Relaxed structures: ScHf3Zr2

In ScHf3Zr2, every Hf atom was replaced by Nb, Lu or Ta. Each began in the structure of ScHf3Zr2, and the atoms and the lattice relaxed within its symmetry.

ScHf3Zr2 (P-62m), relaxed in HSE06:
{"group": "P-62m", "cell": {"a": 5.619, "c": 5.089}, "sites": [["Hf", "3g", 0, 0.3362, 0.5], ["Sc", "1a", 0, 0, 0], ["Zr", "2c", "1/3", "2/3", 0]]}

ScLu3Zr2 (P-62m), relaxed in PBEsol:
{"group": "P-62m", "cell": {"a": 5.756, "c": 5.191}, "sites": [["Lu", "3g", 0, 0.3381, 0.5], ["Sc", "1a", 0, 0, 0], ["Zr", "2c", "1/3", "2/3", 0]]}

ScLu3Zr2 (P-62m), relaxed in r2SCAN+SOC:
{"group": "P-62m", "cell": {"a": 5.852, "c": 5.252}, "sites": [["Lu", "3g", 0, 0.3381, 0.5], ["Sc", "1a", 0, 0, 0], ["Zr", "2c", "1/3", "2/3", 0]]}

ScTa3Zr2 (P-62m), unstable to distortion according to a learned potential, relaxed in HSE06:
{"group": "P-62m", "cell": {"a": 5.311, "c": 5.058}, "sites": [["Sc", "1a", 0, 0, 0], ["Ta", "3g", 0, 0.3444, 0.5], ["Zr", "2c", "1/3", "2/3", 0]]}

ScNb3Zr2 (P-62m), held on the lattice of ScHf3Zr2, relaxed in r2SCAN:
{"group": "P-62m", "cell": {"a": 5.592, "c": 5.079}, "sites": [["Nb", "3g", 0, 0.3553, 0.5], ["Sc", "1a", 0, 0, 0], ["Zr", "2c", "1/3", "2/3", 0]]}

ScNb3Zr2 (P-62m), held on the lattice of ScHf3Zr2, relaxed in PBEsol:
{"group": "P-62m", "cell": {"a": 5.51, "c": 5.027}, "sites": [["Nb", "3g", 0, 0.3536, 0.5], ["Sc", "1a", 0, 0, 0], ["Zr", "2c", "1/3", "2/3", 0]]}

ScNb3Zr2 (P-62m), held on the lattice of ScHf3Zr2, relaxed in r2SCAN+SOC:
{"group": "P-62m", "cell": {"a": 5.59, "c": 5.074}, "sites": [["Nb", "3g", 0, 0.3553, 0.5], ["Sc", "1a", 0, 0, 0], ["Zr", "2c", "1/3", "2/3", 0]]}
